Relaxed surfaces of La3SnN (R-3m)

Miller indices refer to the conventional cell with roughly a = 7.2 Å, c = 27.1 Å. A slab's termination, or an adsorbate's site, needn't be the most stable one. Unless it was free, the lattice is the bulk crystal's, which may come from another functional.

A (10-11) slab (36 La, 12 N and 12 Sn atoms, net moment 11 μB), relaxed in r2SCAN:
60
Lattice="7.1908 0 0 0 18.4913 0 0 0 27.7768" pbc="T T F"
La 3.595 0.298 7.973
Sn 0 18.447 8.255
La 0 3.212 9.232
La 3.595 12.684 9.188
Sn 0 12.741 9.371
Sn 3.595 3.354 9.455
La 1.677 6.495 9.524
La 5.514 6.495 9.524
La 1.795 15.835 9.468
La 5.396 15.835 9.468
N 3.595 17.66 9.964
N 0 8.186 10.231
La 1.724 9.937 10.687
La 5.467 9.937 10.687
N 0 5.293 10.84
N 3.595 14.6 10.753
La 1.786 0.654 11.048
La 5.405 0.654 11.048
N 3.595 11.592 11.356
N 0 2.342 11.644
La 1.846 13.323 12.203
La 5.344 13.323 12.203
La 1.741 4.093 12.27
La 5.45 4.093 12.27
Sn 3.595 7.22 12.396
La 0 7.271 12.542
Sn 0 16.416 12.549
La 3.595 16.485 12.506
Sn 0 10.646 13.74
La 3.595 10.572 13.718
Sn 3.595 1.396 14.037
La 0 1.47 14.058
La 3.595 4.771 15.235
Sn 3.595 14.117 15.228
La 0 14.049 15.271
Sn 0 4.822 15.381
La 1.854 7.949 15.507
La 5.337 7.949 15.507
La 1.749 17.21 15.574
La 5.442 17.21 15.574
N 3.595 9.7 16.133
N 0 0.45 16.421
La 1.809 11.388 16.729
La 5.381 11.388 16.729
N 3.595 6.749 16.937
N 0 15.934 17.024
La 1.872 2.105 17.089
La 5.319 2.105 17.089
N 3.595 3.856 17.546
N 0 12.873 17.813
La 1.919 5.547 18.253
La 5.272 5.547 18.253
Sn 0 8.687 18.322
La 1.8 14.699 18.309
La 5.391 14.699 18.309
Sn 3.595 17.793 18.405
La 3.595 8.83 18.544
La 0 17.849 18.589
Sn 3.595 12.086 19.522
La 0 11.744 19.804

A (10-14) slab (27 La, 9 N and 9 Sn atoms, net moment 4.8 μB), relaxed in r2SCAN with the first 18 atoms held:
45
Lattice="7.1908 0 0 0 12.2522 0 0 0 29.3779" pbc="T T F"
La 1.768 9.512 12.399
La 5.423 9.512 12.399
N 0 7.679 12.7
La 1.798 5.922 12.908
La 5.393 5.922 12.908
N 3.595 4.165 13.116
La 1.827 2.332 13.417
La 5.364 2.332 13.417
Sn 0 11.664 14.673
La 3.595 11.657 14.726
N 3.595 1.906 15.198
La 0 8.032 15.198
Sn 3.595 8.032 15.198
Sn 0 4.4 15.723
La 3.595 4.407 15.67
La 1.827 1.48 16.979
La 5.364 1.48 16.979
N 3.595 11.899 17.28
La 2.103 4.951 7.909
La 2.047 1.237 8.126
N 3.387 3.249 8.216
La 5.698 2.207 8.252
La 5.702 10.658 8.646
N 7.056 0.272 8.657
La 1.922 10.034 9.062
Sn 3.519 7.315 10.175
La 7.038 7.329 10.19
N 7.14 10.013 10.531
La 3.671 3.747 10.685
Sn 0.117 3.832 10.677
Sn 3.61 0.138 11.077
La 0.09 0.247 11.128
La 1.768 10.114 17.421
La 5.418 10.099 17.443
La 1.768 6.429 17.809
N 0.011 8.282 17.886
La 5.425 6.448 18.011
Sn 3.644 3.565 19.095
Sn 0.016 12.231 19.468
La 7.178 3.617 19.554
La 3.565 12.187 19.722
Sn 3.618 8.672 19.993
N 0.669 5.994 20.067
La 0.037 8.468 20.215
La 2.583 5.831 21.156

A (01-12) slab (18 La, 6 N and 6 Sn atoms, net moment 2.7 μB), relaxed in r2SCAN:
30
Lattice="7.1908 0 0 0 9.9201 0 0 0 26.9516" pbc="T T F"
La 6.095 1.372 8.153
La 3.526 4.102 8.251
Sn 7.114 4.451 8.454
N 4.207 2.046 9.106
La 1.727 6.773 10.282
La 5.273 6.854 10.281
N 3.499 4.906 10.446
La 3.42 0.163 10.549
Sn 7.121 0.016 10.863
La 1.661 3.158 11.078
La 5.283 3.21 11.168
N 3.517 7.789 11.762
La 3.485 5.494 13.049
Sn 7.095 5.507 13.101
La 1.681 8.605 13.472
La 5.276 8.629 13.479
Sn 3.499 1.807 13.85
La 7.08 1.82 13.903
N 7.113 9.445 15.189
La 1.687 4.104 15.783
La 5.257 4.156 15.874
Sn 3.526 7.298 16.088
La 7.015 7.151 16.402
N 7.095 2.408 16.506
La 1.678 0.46 16.67
La 5.322 0.541 16.67
N 0.612 5.268 17.845
Sn 3.518 2.863 18.497
La 7.121 3.212 18.701
La 2.5 5.942 18.798

A (01-15) slab (27 La, 9 N and 9 Sn atoms, net moment 4.1 μB), relaxed in r2SCAN with the first 17 atoms held:
45
Lattice="7.1908 0 0 3.5954 13.744 0 0 0 27.8868" pbc="T T F"
La 5.423 7.092 11.902
La 8.959 7.092 11.902
La 1.798 1.987 12.381
La 5.393 1.987 12.381
N 7.191 8.859 12.381
La 5.423 10.626 12.859
La 8.959 10.626 12.859
La 3.595 4.702 13.977
Sn 7.191 4.755 13.986
N 3.595 2.143 14.143
Sn 3.595 13.38 14.422
La 7.191 13.38 14.422
N 7.191 10.873 14.7
Sn 3.595 8.261 14.858
La 7.191 8.314 14.867
La 1.827 2.389 15.985
La 5.364 2.389 15.985
La 9.318 11.848 7.898
La 1.779 6.779 8.438
N 10.523 13.539 8.357
La 5.394 6.667 8.45
La 1.625 1.221 8.677
La 5.423 1.699 8.839
N 7.177 6.889 9.924
Sn 3.517 9.387 9.932
La 7.051 9.565 9.962
Sn 3.603 4.39 10.345
N 7.228 1.771 10.489
La 7.252 4.301 10.499
La 3.689 12.938 10.83
Sn 7.28 13.031 10.754
La 5.221 10.968 16.307
La 8.934 11.01 16.503
N 3.585 4.086 16.611
La 1.774 5.988 16.993
La 5.392 5.976 17.072
Sn 7.181 13.736 17.864
Sn 7.14 8.725 18.261
La 10.685 13.658 18.299
N 4.123 11.336 18.503
Sn 7.195 3.444 18.58
N 3.565 6.324 18.569
La 3.468 8.57 18.918
La 3.544 3.869 18.969
La 5.974 11.318 19.74

A (10-11) slab (18 La, 6 N and 6 Sn atoms, net moment 4.9 μB), relaxed in r2SCAN with the first 14 atoms held:
30
Lattice="7.1908 0 0 -3.5954 9.2457 0 0 0 26.4335" pbc="T T F"
La 1.798 0.699 10.854
La 5.393 0.699 10.854
N 0 5.322 10.854
N 0 2.328 11.544
La 1.768 4.07 12.19
La 5.423 4.07 12.19
Sn 3.595 7.228 12.545
La 0 7.261 12.503
La 0 1.398 13.888
Sn 3.595 1.398 13.888
Sn 0 4.814 15.232
La 3.595 4.781 15.274
La -1.827 7.972 15.587
La 1.827 7.972 15.587
La 3.595 0.186 7.855
Sn 3.595 9.124 8.16
La 0 3.231 9.156
Sn 3.595 3.335 9.351
La -1.775 6.51 9.475
La 1.775 6.51 9.475
N 0 8.341 9.869
N 0 0.458 16.311
La 1.856 2.078 17.014
La 5.335 2.078 17.014
N 3.595 6.738 16.989
N 3.595 3.817 17.522
La -1.899 5.466 18.29
La 1.899 5.466 18.29
Sn 0 8.512 18.398
La 3.595 8.649 18.593

A (11-26) slab (36 La, 12 N and 12 Sn atoms, net moment 10.4 μB), relaxed in r2SCAN with the first 22 atoms held:
60
Lattice="12.2522 0 0 -4.2202 11.718 0 0 0 27.8284" pbc="T T F"
La 10.142 2.55 12.035
La 8.032 8.409 12.035
N 8.385 0.814 12.546
La 1.48 2.776 12.492
Sn -0.588 8.614 12.518
La 4.407 4.915 13.006
La 2.332 10.786 12.96
N 1.906 5.099 13.44
Sn 8.032 5.099 13.44
La 5.922 10.958 13.44
La -0.595 5.283 13.874
La -2.74 11.13 13.92
N 7.679 9.385 14.334
Sn 4.4 1.585 14.362
La 2.332 7.423 14.388
La 8.032 1.79 14.845
La 5.922 7.649 14.845
Sn -0.588 1.995 15.328
La -2.74 7.875 15.302
N 4.165 5.913 15.356
La 2.332 4.167 15.77
La 0.187 10.014 15.816
La 2.791 0.726 7.667
La 6.001 1.398 8.496
N -0.683 10.794 8.89
Sn 8.698 3.182 9.107
La -2.629 9.302 9.132
La -0.046 3.051 9.25
La 1.308 9.666 9.48
Sn 3.592 3.363 9.773
La 6.579 5.933 9.775
N 8.375 7.316 9.881
La 4.539 11.52 10.228
La -2.074 5.857 10.56
N 1.864 11.715 10.556
Sn 0.041 0.058 10.782
La 1.636 5.98 11.073
La 3.566 0.196 11.191
N -0.202 4.239 11.194
Sn 4.388 8.219 11.611
La 6.546 2.378 11.658
La 5.903 4.181 16.101
Sn 3.804 10.211 16.172
N -2.413 10.101 16.409
La 9.568 4.525 16.555
La 7.387 10.242 16.729
La 2.303 0.877 17.141
Sn 0.089 6.73 17.067
N 7.733 2.772 17.271
La 3.854 6.834 17.628
Sn 7.441 6.96 17.918
N -0.15 11.129 17.944
La 5.893 0.805 17.974
La 9.552 1.593 18.302
La 0.378 3.833 18.586
La -1.578 9.454 18.571
Sn 3.855 3.539 18.692
N 10.219 3.791 18.932
La 7.101 3.971 19.334
La 9.958 5.824 19.839

A (11-20) slab (27 La, 9 N and 9 Sn atoms, net moment 10.4 μB), relaxed in r2SCAN:
45
Lattice="9.9201 0 0 4.7078 11.3116 0 0 0 26.4262" pbc="T T F"
La 3.043 0.23 8.02
La 11.502 11.03 7.968
La 8.832 3.004 8.112
N 7.82 1.42 9.465
N 4.997 0.105 9.565
La 5.438 2.562 9.556
La 9.103 8.761 9.592
N 7.012 10.112 9.735
Sn 1.856 2.913 9.773
Sn 7.351 5.508 9.815
Sn 12.612 8.37 9.845
La 4.715 11.184 9.77
La 5.985 8.366 11.259
La 4.073 5.422 11.374
La 10.457 5.836 11.368
La 3.27 0.249 11.511
La 11.435 11.128 11.479
La 8.494 2.754 11.559
Sn 5.393 2.6 13.213
La 1.832 3.14 13.213
N 9.527 4.394 13.213
N 2.388 5.631 13.213
La 7.299 5.709 13.213
N 5.116 6.982 13.213
La 12.772 8.136 13.213
Sn 9.202 8.746 13.213
Sn 4.73 11.26 13.213
La 3.27 0.249 14.915
La 8.494 2.754 14.867
La 11.435 11.128 14.947
La 4.073 5.422 15.052
La 10.457 5.836 15.059
La 5.985 8.366 15.167
Sn 7.351 5.508 16.611
Sn 12.612 8.37 16.581
Sn 1.856 2.913 16.654
N 7.012 10.112 16.691
La 4.715 11.184 16.656
La 9.103 8.761 16.834
N 4.997 0.105 16.862
La 5.438 2.562 16.87
N 7.82 1.42 16.961
La 8.832 3.004 18.314
La 3.043 0.23 18.406
La 11.502 11.03 18.458

A (10-14) slab (27 La, 9 N and 9 Sn atoms, net moment 3 μB), relaxed in r2SCAN with the first 15 atoms held:
45
Lattice="7.1908 0 0 0 12.2522 0 0 0 28.1219" pbc="T T F"
La 1.768 9.512 12.399
La 5.423 9.512 12.399
N 0 7.679 12.7
La 1.798 5.922 12.908
La 5.393 5.922 12.908
N 3.595 4.165 13.116
La 1.827 2.332 13.417
La 5.364 2.332 13.417
Sn 0 11.664 14.673
La 3.595 11.657 14.726
N 3.595 1.906 15.198
La 0 8.032 15.198
Sn 3.595 8.032 15.198
Sn 0 4.4 15.723
La 3.595 4.407 15.67
La 1.954 5.336 7.874
La 5.237 5.336 7.874
N 3.595 3.621 8.157
La 1.779 1.729 8.309
La 5.411 1.729 8.309
N 0 0.006 8.601
La 1.676 10.407 8.825
La 5.515 10.407 8.825
Sn 3.595 7.414 10.114
La 0 7.385 10.22
Sn 0 3.814 10.548
N 0 9.985 10.573
La 3.595 3.787 10.68
Sn 3.595 0.16 11.033
La 0 0.242 11.149
La 1.815 1.56 17.02
La 5.375 1.56 17.02
La 1.782 10.134 17.517
La 5.409 10.134 17.517
N 3.595 11.979 17.497
N 0 8.363 17.871
La 1.795 6.42 18.102
La 5.396 6.42 18.102
Sn 3.595 3.567 19.057
Sn 0 0.02 19.472
N 0 5.939 19.639
La 3.595 0.017 19.82
La 0 3.723 19.916
Sn 3.595 8.728 19.914
La 0 8.372 20.254

A (11-26) slab (36 La, 12 N and 12 Sn atoms, net moment 8.3 μB), relaxed in r2SCAN with the first 22 atoms held:
60
Lattice="12.2522 0 0 -4.2202 11.718 0 0 0 26.8344" pbc="T T F"
La 3.216 2.243 11.498
La 1.072 8.09 11.544
La 6.143 4.383 12.012
N -0.762 6.345 11.958
Sn 3.991 10.263 11.986
La 9.734 4.609 12.469
La 7.623 10.468 12.469
La 1.072 4.835 12.926
N 7.976 2.873 12.98
Sn -0.996 10.673 12.952
La 6.143 1.127 13.394
La 3.999 6.974 13.44
La 9.734 1.299 13.874
N 1.497 7.158 13.874
Sn 7.623 7.158 13.874
La -1.004 7.342 14.308
La 1.072 1.471 14.354
Sn 3.991 3.644 14.796
La 1.923 9.482 14.822
N 7.27 11.444 14.768
La 7.623 3.849 15.279
La 5.513 9.708 15.279
La 7.854 8.258 7.951
La 1.759 2.763 8.34
La 3.325 8.261 8.319
N 5.504 8.738 8.385
Sn -0.393 8.726 8.631
La 5.327 3.208 8.77
N 3.336 1.508 9.106
La 6.024 10.911 9.197
Sn 8.203 5.277 9.461
La -2.448 11.126 9.578
La -0.574 5.517 9.68
La 1.117 11.569 9.916
N 7.878 9.507 9.999
Sn 3.182 5.472 10.224
La 8.305 2.044 10.61
La 6.004 7.68 10.673
N 5.718 2.15 10.899
Sn -0.338 2.071 11.046
La -2.593 7.975 11.14
La -3.108 9.884 15.703
Sn -1.056 3.999 15.796
La 4.061 0.354 16.107
La 1.819 6.315 16.245
N 3.669 8.025 16.181
Sn 7.63 0.598 16.573
N 1.489 0.485 16.755
La 5.633 6.366 16.917
La 11.228 0.538 17.133
La 9.293 6.639 17.416
Sn -0.205 8.827 17.389
La 1.861 2.805 17.581
N 7.514 4.761 17.584
La 3.386 9.25 18.077
Sn 7.014 9.095 18.223
La 5.524 2.697 18.31
N 3.65 1.493 18.416
La 9.005 3.377 18.475
La -1.944 11.332 18.874

A (10-14) slab (27 La, 9 N and 9 Sn atoms, net moment 8.6 μB), relaxed in r2SCAN:
45
Lattice="7.1908 0 0 0 12.2522 0 0 0 29.3779" pbc="T T F"
La 5.689 10.034 7.953
N 6.906 8.34 8.177
La 1.582 6.915 8.283
La 5.375 6.387 8.515
La 0.062 3.481 9.64
Sn 3.639 3.635 9.812
N 0.069 6.101 10.015
La 3.44 0.074 10.108
Sn 7.113 12.19 10.267
Sn 3.696 8.589 10.603
La 0.163 8.696 10.697
La 1.81 5.705 11.829
La 5.501 5.702 11.946
N 0.004 3.854 12.101
N 3.565 0.288 12.39
La 1.769 2.109 12.474
La 5.394 2.098 12.476
La 5.342 10.73 12.884
La 1.778 10.757 12.955
La 3.593 7.844 14.229
Sn 0.01 7.867 14.181
La 0.027 4.22 14.689
Sn 3.608 4.22 14.689
N 3.586 10.346 14.689
La 3.593 0.597 15.149
Sn 0.01 0.573 15.197
La 1.778 9.935 16.423
La 5.342 9.962 16.494
La 1.769 6.332 16.904
La 5.394 6.343 16.902
N 3.565 8.152 16.988
N 0.004 4.587 17.277
La 5.501 2.738 17.432
La 1.81 2.735 17.549
La 0.163 11.997 18.681
Sn 3.696 12.103 18.775
Sn 7.113 8.502 19.111
La 3.44 8.367 19.27
N 0.069 2.339 19.363
Sn 3.639 4.806 19.566
La 0.062 4.959 19.738
La 5.375 2.054 20.863
La 1.582 1.526 21.095
N 6.906 0.1 21.2
La 5.689 10.659 21.425

A (21-31) slab (45 La, 15 N and 15 Sn atoms, net moment 16 μB), relaxed in r2SCAN with the first 31 atoms held:
75
Lattice="9.9201 0 0 2.1016 17.3442 0 0 0 29.1545" pbc="T T F"
N 5.144 8.281 12.243
N 2.354 7.024 12.51
La 7.314 7.024 12.51
La 3.405 15.696 12.51
N 9.484 5.766 12.776
La 1.828 4.587 13.026
La 7.86 13.22 13.064
Sn 5.434 3.94 13.163
La 1.555 12.65 13.185
Sn 9.92 1.491 13.682
La 6.011 10.163 13.682
La 10.467 7.675 14.179
Sn 6.588 16.385 14.201
La 4.161 7.105 14.3
La 10.194 15.738 14.338
N 2.538 14.56 14.588
La 8.617 4.63 14.855
La 4.708 13.302 14.855
N 9.668 13.302 14.855
N 6.878 12.044 15.121
La 3.153 2.154 15.409
La 9.142 10.866 15.371
La 6.768 1.585 15.53
Sn 2.828 10.218 15.508
Sn 7.314 7.769 16.027
La 3.405 16.441 16.027
Sn 1.88 5.319 16.546
La 7.86 13.953 16.524
La 11.475 13.384 16.645
La 5.486 4.672 16.683
N 7.75 3.494 16.933
La 8.72 3.363 8.063
La 3.031 0.692 8.533
La 6.751 0.114 8.605
Sn 7.192 6.11 9.324
N 7.782 2.084 9.732
La 5.38 3.24 9.651
Sn 1.796 3.681 9.689
N 4.972 0.81 10.103
La 9.9 0.613 10.285
La 6.194 9.437 10.32
N 4.37 16.982 10.494
La 6.403 15.594 10.62
La 10.318 6.886 10.671
La 4.078 6.402 10.803
Sn 9.995 15.258 11
La 8.558 3.824 11.472
Sn 4.744 12.462 11.562
La 2.845 9.449 11.925
La 6.701 0.895 12.01
La 3.199 1.406 11.975
Sn 9.125 9.968 12.046
La 5.941 10.812 17.071
La 9.924 2.111 17.28
N 4.971 2.249 17.271
N 2.249 1.045 17.372
La 10.536 8.391 17.603
Sn 10.039 16.609 17.603
La 4.156 7.92 17.741
La 6.383 17.094 17.835
Sn 4.757 13.85 18.188
La 8.611 5.332 18.479
Sn 9.166 11.335 18.774
La 3.195 2.801 18.869
La 6.74 2.274 18.977
La 2.842 10.99 19.031
La 7.318 8.328 19.424
N 5.229 9.906 19.397
N 2.415 8.56 19.529
N 9.619 7.332 19.685
Sn 5.329 5.494 19.955
La 1.892 6.149 20.006
La 6.227 11.761 20.384
La 10.358 9.095 21.046
La 4.204 8.604 21.226

A (01-18) slab (36 La, 12 N and 12 Sn atoms, net moment 14.3 μB), relaxed in r2SCAN with the first 24 atoms held:
60
Lattice="7.1908 0 0 0 18.893 0 0 0 27.5188" pbc="T T F"
Sn 3.595 8.327 11.594
La 0 8.377 11.614
N 0 10.911 12.005
N 3.595 3.973 12.275
La 0 13.419 12.275
Sn 3.595 13.419 12.275
N 0 15.927 12.544
La 0 18.462 12.935
Sn 3.595 18.512 12.955
La 1.827 5.595 13.123
La 5.364 5.595 13.123
La 1.798 10.682 13.759
La 5.393 10.682 13.759
La 1.768 15.77 14.395
La 5.423 15.77 14.395
Sn 0 2.853 14.564
La 3.595 2.903 14.584
N 3.595 5.438 14.975
Sn 0 7.946 15.244
La 3.595 7.946 15.244
N 0 17.392 15.244
N 3.595 10.454 15.514
Sn 0 13.038 15.925
La 3.595 12.988 15.904
La 5.979 2.656 8.144
La 3.576 14.402 8.248
La 5.428 7.715 8.699
La 1.73 7.773 8.666
La 3.514 0.015 8.932
Sn 0.044 13.835 8.956
N 3.629 16.399 9.124
N 0.044 9.281 9.282
Sn 0.064 0.068 9.546
N 4.171 2.427 9.45
La 3.514 4.726 9.929
La 5.506 11.099 10.026
Sn 7.181 5.138 10.098
La 1.736 11.117 10.052
La 5.506 16.242 10.673
La 1.823 16.248 10.787
La 1.796 2.316 11.445
La 5.351 2.183 11.627
La 1.756 0.289 15.892
La 5.391 0.156 16.073
La 5.418 5.117 16.732
La 1.91 5.123 16.845
Sn 3.586 16.227 17.42
La 5.331 10.248 17.467
La 1.911 10.266 17.493
La 7.109 16.639 17.59
Sn 3.659 2.403 17.973
N 0.576 0.045 18.068
N 3.64 12.084 18.237
N 0.034 4.966 18.394
La 7.11 2.457 18.587
Sn 3.64 7.529 18.563
La 1.833 13.65 18.82
La 5.326 13.592 18.853
La 7.171 6.963 19.271
La 2.384 18.709 19.375
